Relaxed structures from a DFT study of Pd on W's site at the 1/2⟨111⟩ edge dislocation in W (Im-3m)

They can include metastable forms and reference structures, such as a clean host or a free molecule. Learned potentials proposed many of the starting structures, and made any amorphous part.

The defect in the dipole's cell (PdW608), relaxed in PBEsol with the first 428 atoms held:
609
Lattice="39.8148 0 0 0.4843 31.2347 -2.5757 0 0 7.7272" pbc="T T T"
W 0.711 15.689 -1.291
W 3.355 15.82 -1.294
W 16.659 15.759 -1.286
W 6.01 15.929 -1.294
W 14.012 15.882 -1.284
W 8.679 15.984 -1.291
W 11.351 15.967 -1.287
W 0.592 20.234 -1.29
W 3.272 20.339 -1.292
W 16.762 20.297 -1.286
W 5.967 20.417 -1.292
W 11.377 20.444 -1.288
W 14.076 20.389 -1.286
W 8.672 20.455 -1.29
W 0.388 24.712 -1.285
W 3.152 24.807 -1.289
W 16.925 24.777 -1.291
W 5.909 24.88 -1.291
W 8.663 24.918 -1.29
W 11.415 24.911 -1.289
W 14.168 24.861 -1.289
W 22.781 28.905 -1.29
W 19.92 29.047 -1.291
W 37.164 28.962 -1.287
W 40.011 29.091 -1.287
W 3.028 29.21 -1.289
W 17.08 29.177 -1.29
W 5.849 29.31 -1.29
W 14.257 29.289 -1.29
W 8.653 29.368 -1.291
W 11.45 29.361 -1.29
W 5.374 9.097 -0.057
W 7.901 9.272 -0.063
W 0.574 0.068 -0.001
W 17.627 0.074 -0.002
W 3.426 0.197 -0.001
W 14.772 0.211 -0.003
W 6.273 0.311 -0.003
W 11.928 0.324 0
W 9.102 0.365 -0.002
W 26.237 4.12 -0.001
W 29.012 4.095 0
W 31.789 4.123 0.001
W 23.455 4.192 0
W 34.573 4.195 0
W 20.657 4.295 0.002
W 37.372 4.295 -0.003
W 0.37 4.408 -0.006
W 17.84 4.415 0.005
W 3.21 4.536 -0.01
W 14.991 4.553 0.006
W 6.105 4.687 -0.01
W 12.079 4.715 -0.001
W 9.093 4.819 0
W 23.569 8.638 -0.002
W 26.292 8.576 -0.002
W 29.019 8.553 -0.001
W 31.748 8.574 0.001
W 34.474 8.634 0.002
W 20.855 8.729 0.001
W 37.193 8.722 -0.002
W 18.154 8.838 0.008
W 39.901 8.827 -0.008
W 2.76 8.949 -0.023
W 15.489 8.968 0.026
W 10.375 9.293 0.041
W 18.364 13.384 -0.001
W 39.701 13.363 0
W 2.523 13.502 -0.004
W 15.731 13.528 0.002
W 5.157 13.643 -0.005
W 7.801 13.742 -0.004
W 13.098 13.666 0.002
W 10.452 13.753 0
W 2.43 18.047 -0.005
W 5.097 18.148 -0.005
W 15.82 18.071 0.002
W 7.779 18.21 -0.003
W 10.468 18.217 0
W 13.151 18.166 0.002
W 2.308 22.552 -0.002
W 5.031 22.632 -0.004
W 15.933 22.578 -0.001
W 7.758 22.681 -0.003
W 10.486 22.687 -0.001
W 13.212 22.651 0
W 18.875 26.91 -0.005
W 39.164 26.873 0.003
W 2.158 26.983 0
W 16.072 27.02 -0.002
W 4.952 27.076 -0.002
W 7.733 27.134 -0.003
W 10.508 27.145 -0.002
W 13.285 27.104 -0.001
W 27.611 30.897 -0.001
W 30.434 30.887 0.001
W 24.773 30.992 0
W 33.269 30.965 0
W 21.919 31.124 0
W 36.119 31.087 -0.002
W 38.972 31.217 -0.001
W 12.895 9.13 0.063
W 7.845 6.914 1.249
W 25.276 1.925 1.288
W 28.078 1.872 1.288
W 30.875 1.887 1.288
W 22.458 2.027 1.288
W 33.685 1.962 1.288
W 36.509 2.071 1.286
W 19.623 2.152 1.289
W 39.346 2.193 1.285
W 2.385 2.325 1.284
W 16.77 2.29 1.288
W 13.895 2.44 1.286
W 5.261 2.468 1.286
W 8.141 2.579 1.282
W 11.014 2.568 1.288
W 28.098 6.325 1.287
W 30.85 6.332 1.288
W 22.591 6.436 1.289
W 25.346 6.362 1.287
W 33.605 6.383 1.288
W 19.829 6.534 1.292
W 36.365 6.465 1.286
W 17.058 6.646 1.3
W 39.13 6.564 1.281
W 2.091 6.674 1.271
W 4.908 6.789 1.259
W 14.248 6.765 1.31
W 11.331 6.902 1.325
W 36.219 10.936 1.29
W 20.054 11.022 1.287
W 38.894 11.047 1.287
W 17.401 11.149 1.293
W 1.731 11.175 1.279
W 4.355 11.326 1.27
W 14.775 11.3 1.302
W 6.958 11.479 1.267
W 9.565 11.543 1.288
W 12.173 11.461 1.306
W 1.592 15.734 1.284
W 17.539 15.714 1.289
W 14.896 15.844 1.292
W 4.239 15.86 1.281
W 12.24 15.945 1.29
W 6.899 15.955 1.283
W 9.57 15.986 1.287
W 1.483 20.271 1.284
W 17.653 20.261 1.288
W 4.169 20.369 1.283
W 6.868 20.435 1.285
W 12.278 20.431 1.289
W 14.973 20.361 1.29
W 9.574 20.457 1.287
W 1.309 24.746 1.289
W 17.845 24.745 1.283
W 4.072 24.835 1.286
W 15.086 24.836 1.286
W 6.828 24.898 1.285
W 9.58 24.921 1.286
W 12.332 24.899 1.287
W 35.253 28.87 1.289
W 20.871 29.001 1.285
W 38.115 29.006 1.289
W 1.141 29.131 1.288
W 18.025 29.135 1.285
W 3.97 29.246 1.286
W 6.786 29.336 1.285
W 12.383 29.343 1.285
W 15.196 29.255 1.286
W 9.586 29.374 1.285
W 3.644 8.994 2.544
W 6.228 9.16 2.504
W 8.746 9.3 2.54
W 18.579 0.028 2.575
W 1.525 0.112 2.575
W 4.377 0.238 2.574
W 15.724 0.166 2.573
W 7.218 0.338 2.571
W 12.874 0.291 2.574
W 10.042 0.362 2.574
W 27.163 4.106 2.575
W 29.937 4.099 2.576
W 32.716 4.143 2.576
W 24.384 4.164 2.575
W 35.505 4.226 2.575
W 21.591 4.258 2.577
W 38.308 4.331 2.572
W 1.313 4.449 2.568
W 18.781 4.373 2.579
W 15.946 4.505 2.583
W 4.167 4.583 2.566
W 7.089 4.737 2.574
W 13.058 4.661 2.581
W 10.076 4.81 2.566
W 24.476 8.614 2.573
W 27.2 8.563 2.574
W 29.928 8.555 2.576
W 32.656 8.59 2.577
W 21.758 8.696 2.575
W 35.381 8.661 2.577
W 19.052 8.8 2.581
W 38.098 8.755 2.572
W 0.982 8.865 2.564
W 16.375 8.921 2.593
W 13.754 9.07 2.625
W 11.222 9.255 2.642
W 19.244 13.339 2.574
W 37.936 13.276 2.577
W 0.766 13.408 2.574
W 16.608 13.479 2.577
W 3.401 13.55 2.571
W 13.976 13.623 2.578
W 6.037 13.683 2.571
W 11.336 13.732 2.577
W 8.685 13.758 2.573
W 0.66 17.966 2.572
W 16.705 18.033 2.577
W 3.317 18.084 2.57
W 14.043 18.138 2.578
W 5.99 18.174 2.571
W 8.675 18.219 2.573
W 11.364 18.205 2.576
W 0.498 22.487 2.577
W 16.838 22.548 2.574
W 3.215 22.581 2.572
W 14.12 22.63 2.576
W 5.939 22.653 2.572
W 8.667 22.688 2.573
W 11.395 22.68 2.575
W 19.814 26.871 2.57
W 40.102 26.911 2.577
W 3.09 27.016 2.574
W 17.005 26.986 2.572
W 5.88 27.1 2.573
W 8.658 27.144 2.573
W 11.433 27.137 2.574
W 14.212 27.08 2.574
W 28.553 30.881 2.576
W 31.377 30.904 2.578
W 25.72 30.953 2.575
W 34.218 31.004 2.575
W 22.871 31.078 2.576
W 37.07 31.13 2.574
W 20.015 31.216 2.575
W 3.022 6.712 3.841
W 5.87 6.835 3.829
W 5.223 11.382 3.842
W 7.826 11.514 3.846
W 26.212 1.9 3.864
W 29.01 1.869 3.864
W 31.81 1.906 3.864
W 23.399 1.989 3.863
W 34.625 1.996 3.863
W 20.57 2.109 3.864
W 37.454 2.111 3.861
W 0.48 2.236 3.86
W 17.724 2.243 3.864
W 3.342 2.372 3.86
W 14.856 2.39 3.862
W 6.223 2.512 3.862
W 11.973 2.532 3.86
W 9.099 2.584 3.859
W 26.263 6.345 3.862
W 29.015 6.322 3.863
W 31.768 6.345 3.864
W 23.51 6.408 3.863
W 34.524 6.407 3.863
W 20.75 6.499 3.866
W 37.286 6.497 3.86
W 0.238 6.599 3.854
W 17.984 6.607 3.872
W 15.193 6.724 3.884
W 8.96 6.919 3.85
W 12.319 6.864 3.899
W 20.943 10.983 3.861
W 37.113 10.971 3.865
W 18.283 11.105 3.866
W 39.78 11.088 3.86
W 2.609 11.222 3.852
W 15.648 11.246 3.874
W 13.041 11.413 3.883
W 10.437 11.53 3.874
W 39.646 15.643 3.862
W 18.419 15.668 3.863
W 2.473 15.778 3.858
W 15.778 15.802 3.867
W 5.124 15.897 3.857
W 13.127 15.916 3.867
W 7.788 15.974 3.86
W 10.46 15.981 3.864
W 2.377 20.306 3.859
W 15.868 20.331 3.865
W 5.068 20.395 3.859
W 7.77 20.447 3.861
W 13.178 20.412 3.865
W 10.476 20.453 3.863
W 18.767 24.71 3.857
W 39.28 24.678 3.868
W 2.231 24.778 3.863
W 16.005 24.808 3.861
W 4.99 24.859 3.861
W 7.746 24.911 3.861
W 10.498 24.919 3.862
W 13.25 24.882 3.862
W 36.209 28.917 3.865
W 21.824 28.954 3.861
W 39.063 29.049 3.864
W 18.971 29.092 3.86
W 2.086 29.171 3.863
W 16.137 29.217 3.861
W 4.91 29.28 3.861
W 13.319 29.319 3.861
W 7.72 29.356 3.861
W 10.518 29.371 3.861
W 16.676 0.12 5.149
W 5.325 0.277 5.149
W 13.822 0.253 5.149
W 8.161 0.356 5.148
W 36.438 4.259 5.149
W 39.246 4.369 5.146
W 2.259 4.491 5.142
W 5.133 4.634 5.141
W 11.078 4.768 5.137
W 25.384 8.593 5.149
W 39.001 8.79 5.146
W 1.873 8.905 5.135
W 4.513 9.043 5.108
W 7.064 9.223 5.073
W 20.125 13.295 5.148
W 1.645 13.455 5.149
W 4.278 13.598 5.146
W 6.918 13.717 5.147
W 1.544 18.008 5.147
W 4.206 18.118 5.146
W 6.884 18.195 5.147
W 17.742 22.515 5.148
W 4.122 22.608 5.147
W 6.848 22.669 5.148
W 20.755 26.829 5.144
W 17.939 26.949 5.147
W 6.806 27.119 5.148
W 9.583 27.148 5.149
W 15.141 27.052 5.149
W 39.438 0.025 5.15
W 2.475 0.155 5.151
W 10.984 0.347 5.151
W 25.311 4.14 5.151
W 28.088 4.098 5.151
W 30.863 4.108 5.152
W 22.524 4.224 5.152
W 33.644 4.167 5.151
W 19.72 4.334 5.154
W 16.896 4.459 5.158
W 14.028 4.606 5.156
W 8.095 4.783 5.159
W 28.11 8.556 5.15
W 30.838 8.562 5.152
W 33.565 8.611 5.153
W 22.663 8.666 5.15
W 36.287 8.69 5.151
W 19.952 8.763 5.154
W 17.263 8.878 5.163
W 14.616 9.017 5.187
W 12.057 9.2 5.225
W 9.556 9.3 5.156
W 38.819 13.319 5.152
W 17.486 13.431 5.151
W 14.854 13.577 5.154
W 12.218 13.703 5.154
W 9.568 13.762 5.15
W 17.589 17.992 5.153
W 14.932 18.106 5.154
W 9.572 18.221 5.15
W 12.259 18.189 5.153
W 1.403 22.52 5.151
W 15.027 22.606 5.151
W 9.577 22.69 5.15
W 12.304 22.668 5.151
W 38.225 26.834 5.155
W 1.223 26.947 5.152
W 4.022 27.047 5.15
W 12.358 27.123 5.15
W 26.667 30.92 5.15
W 29.493 30.878 5.151
W 32.322 30.931 5.152
W 23.822 31.034 5.152
W 35.168 31.045 5.15
W 20.968 31.17 5.151
W 38.021 31.173 5.15
W 27.145 1.883 6.44
W 29.943 1.875 6.44
W 32.746 1.932 6.439
W 24.338 1.955 6.439
W 35.567 2.032 6.438
W 21.515 2.067 6.44
W 18.675 2.197 6.44
W 38.399 2.151 6.436
W 1.431 2.28 6.436
W 15.814 2.339 6.439
W 4.301 2.42 6.437
W 12.933 2.49 6.436
W 7.182 2.55 6.436
W 10.057 2.582 6.439
W 27.181 6.332 6.438
W 29.933 6.325 6.439
W 24.428 6.383 6.439
W 32.686 6.362 6.44
W 35.444 6.435 6.438
W 21.671 6.467 6.441
W 38.208 6.53 6.435
W 1.163 6.636 6.426
W 18.907 6.569 6.446
W 3.961 6.749 6.413
W 6.849 6.882 6.393
W 21.835 10.947 6.436
W 38.005 11.008 6.439
W 0.849 11.131 6.433
W 19.167 11.063 6.44
W 16.523 11.196 6.447
W 3.483 11.273 6.424
W 6.089 11.435 6.417
W 8.694 11.537 6.429
W 16.128 6.685 6.456
W 13.293 6.811 6.466
W 10.273 6.922 6.451
W 13.906 11.357 6.457
W 11.304 11.501 6.455
W 27.318 19.746 -1.361
W 29.918 19.711 -1.256
W 32.511 19.799 -1.253
W 24.7 19.893 -1.309
W 35.116 19.966 -1.27
W 22.079 20.05 -1.302
W 37.75 20.111 -1.281
W 19.433 20.182 -1.292
W 28.279 24.33 -1.304
W 25.296 24.435 -1.319
W 34.629 24.493 -1.261
W 22.467 24.56 -1.308
W 37.431 24.606 -1.276
W 19.689 24.674 -1.297
W 28.535 28.661 -1.29
W 31.409 28.688 -1.286
W 25.658 28.758 -1.288
W 34.29 28.818 -1.287
W 31.72 24.347 -1.246
W 26.557 22.051 -0.085
W 29.024 13.02 -0.001
W 31.713 13.046 0.003
W 23.665 13.141 -0.004
W 26.337 13.056 -0.004
W 34.39 13.124 0.002
W 37.053 13.233 0.003
W 21.008 13.254 -0.004
W 26.385 17.549 -0.005
W 29.031 17.482 0
W 31.679 17.526 0.005
W 34.318 17.64 0.008
W 23.749 17.672 -0.009
W 21.116 17.816 -0.004
W 36.952 17.785 0.003
W 18.474 17.949 0
W 39.593 17.922 -0.002
W 29.062 21.943 -0.019
W 23.991 22.232 -0.043
W 36.725 22.336 0.018
W 21.339 22.366 -0.017
W 18.646 22.48 -0.005
W 39.411 22.452 0.005
W 27.499 26.49 0.008
W 30.483 26.452 -0.011
W 24.565 26.641 -0.007
W 33.45 26.599 0.007
W 21.698 26.785 -0.009
W 36.332 26.75 0.008
W 31.546 22.006 0.086
W 34.09 22.194 0.051
W 28.16 19.732 1.249
W 25.418 10.833 1.284
W 28.12 10.792 1.286
W 30.826 10.795 1.288
W 33.528 10.848 1.291
W 22.728 10.915 1.283
W 25.476 15.34 1.286
W 28.134 15.263 1.285
W 30.814 15.255 1.284
W 33.473 15.345 1.295
W 22.821 15.445 1.28
W 36.125 15.462 1.293
W 20.18 15.577 1.285
W 38.766 15.598 1.288
W 25.568 19.837 1.252
W 33.378 19.851 1.311
W 22.956 20.002 1.271
W 35.991 20.017 1.303
W 20.316 20.14 1.281
W 38.631 20.153 1.291
W 29.502 24.334 1.282
W 26.278 24.385 1.252
W 32.712 24.395 1.323
W 23.4 24.522 1.261
W 35.569 24.532 1.309
W 20.612 24.637 1.276
W 38.356 24.643 1.296
W 26.618 28.716 1.289
W 29.494 28.659 1.289
W 32.368 28.726 1.287
W 23.737 28.856 1.286
W 30.758 19.723 1.356
W 27.391 21.981 2.504
W 24.853 22.187 2.516
W 27.232 13.039 2.572
W 29.92 13.025 2.577
W 24.554 13.109 2.57
W 32.608 13.066 2.579
W 21.892 13.214 2.572
W 35.279 13.157 2.579
W 29.927 17.448 2.558
W 27.284 17.544 2.585
W 24.627 17.625 2.567
W 32.562 17.558 2.587
W 35.197 17.689 2.583
W 21.993 17.768 2.57
W 37.833 17.832 2.577
W 19.356 17.905 2.575
W 29.884 21.96 2.609
W 34.958 22.244 2.613
W 22.227 22.324 2.553
W 19.547 22.444 2.567
W 37.618 22.377 2.588
W 28.505 26.445 2.586
W 31.49 26.495 2.571
W 25.531 26.587 2.568
W 22.647 26.74 2.566
W 34.421 26.655 2.582
W 37.281 26.793 2.582
W 32.382 22.067 2.658
W 26.402 19.799 3.828
W 23.823 19.951 3.841
W 27.258 24.342 3.823
W 24.345 24.48 3.835
W 21.538 24.598 3.848
W 26.317 10.815 3.86
W 29.021 10.786 3.863
W 31.727 10.809 3.865
W 23.623 10.883 3.859
W 34.427 10.873 3.867
W 26.358 15.301 3.856
W 29.027 15.254 3.862
W 31.699 15.284 3.87
W 23.703 15.405 3.856
W 34.358 15.38 3.87
W 21.06 15.533 3.859
W 37.005 15.507 3.867
Pd 29.039 19.628 3.851
W 31.675 19.766 3.901
W 34.253 19.913 3.888
W 21.2 20.097 3.854
W 36.869 20.066 3.873
W 18.544 20.222 3.862
W 39.519 20.194 3.864
W 30.715 24.318 3.88
W 33.678 24.448 3.893
W 36.502 24.569 3.88
W 27.577 28.68 3.863
W 30.452 28.664 3.867
W 24.696 28.807 3.863
W 33.33 28.77 3.864
W 28.128 13.029 5.149
W 25.444 13.079 5.146
W 22.778 13.176 5.147
W 30.781 17.523 5.141
W 25.505 17.586 5.139
W 22.871 17.721 5.144
W 20.234 17.861 5.149
W 28.224 21.966 5.097
W 25.716 22.12 5.079
W 23.114 22.278 5.12
W 20.444 22.406 5.14
W 29.494 26.422 5.149
W 26.505 26.536 5.146
W 23.601 26.692 5.142
W 30.817 13.032 5.153
W 33.499 13.094 5.156
W 36.167 13.194 5.154
W 28.136 17.46 5.17
W 33.441 17.594 5.159
W 36.075 17.737 5.157
W 38.71 17.877 5.152
W 30.705 21.941 5.208
W 33.23 22.147 5.222
W 35.839 22.292 5.177
W 38.511 22.415 5.16
W 32.477 26.545 5.157
W 35.379 26.704 5.159
W 27.217 10.799 6.437
W 29.923 10.79 6.44
W 32.628 10.825 6.441
W 24.52 10.857 6.435
W 35.323 10.903 6.442
W 27.242 15.267 6.442
W 29.92 15.258 6.442
W 32.582 15.319 6.44
W 24.587 15.368 6.431
W 35.242 15.419 6.447
W 21.939 15.488 6.433
W 19.3 15.623 6.438
W 37.886 15.552 6.441
